Relaxed structures from a DFT study of a free-standing (001) film of 6 cation layers cut from tetragonal (P42/nmc) ZrO2; indexed on a 3.6 × 3.6 × 5.2 Å cell, 1×2 cell, bare

They can include metastable forms, forms that only their symmetry keeps from distorting, and reference structures, such as a clean host or a free molecule. Many lattices were held, and may come from another functional. Learned potentials proposed many of the starting structures, and made any amorphous part.

A film (48 O and 24 Zr atoms), relaxed in r2SCAN+rVV10:
72
Lattice="5.0837 0 0 0 10.1675 0 0 0 29" pbc="T T F"
O 1.268 1.277 6.976
O 3.81 3.819 6.976
O 1.268 6.361 6.976
O 3.81 8.902 6.976
Zr 2.539 0.006 7.915
Zr 5.081 2.548 7.915
Zr 2.539 5.09 7.915
Zr 5.081 7.632 7.915
O 3.811 1.276 8.851
O 1.269 3.818 8.851
O 3.811 6.36 8.851
O 1.269 8.902 8.851
O 1.27 1.275 9.591
O 3.811 3.817 9.591
O 1.27 6.359 9.591
O 3.812 8.901 9.591
Zr 5.083 0.004 10.562
Zr 2.541 2.546 10.563
Zr 5.083 5.088 10.562
Zr 2.541 7.63 10.563
O 3.811 1.275 11.559
O 1.269 3.816 11.559
O 3.811 6.358 11.559
O 1.269 8.9 11.559
O 1.27 1.275 12.187
O 3.812 3.817 12.187
O 1.27 6.358 12.187
O 3.812 8.9 12.187
Zr 2.543 0.005 13.191
Zr 0.001 2.547 13.191
Zr 2.543 5.089 13.191
Zr 0.001 7.631 13.191
O 3.812 1.277 14.201
O 1.27 3.819 14.201
O 3.812 6.361 14.201
O 1.27 8.903 14.201
O 1.271 1.277 14.8
O 3.812 3.819 14.8
O 1.27 6.361 14.8
O 3.812 8.903 14.8
Zr 0.002 0.005 15.81
Zr 2.544 2.547 15.81
Zr 0.002 5.088 15.81
Zr 2.544 7.63 15.81
O 3.813 1.274 16.814
O 1.271 3.816 16.814
O 3.813 6.358 16.814
O 1.271 8.9 16.814
O 1.27 1.273 17.441
O 3.812 3.815 17.441
O 1.27 6.357 17.441
O 3.812 8.899 17.441
Zr 2.541 0.002 18.438
Zr 5.083 2.544 18.438
Zr 2.541 5.086 18.438
Zr 5.083 7.627 18.438
O 3.815 1.27 19.409
O 1.273 3.812 19.409
O 3.815 6.354 19.409
O 1.273 8.896 19.409
O 1.273 1.27 20.149
O 3.815 3.812 20.149
O 1.273 6.353 20.149
O 3.815 8.895 20.149
Zr 0.002 -0.001 21.085
Zr 2.544 2.541 21.085
Zr 0.002 5.083 21.085
Zr 2.544 7.625 21.085
O 3.815 1.27 22.024
O 1.273 3.812 22.024
O 3.815 6.354 22.024
O 1.273 8.896 22.024
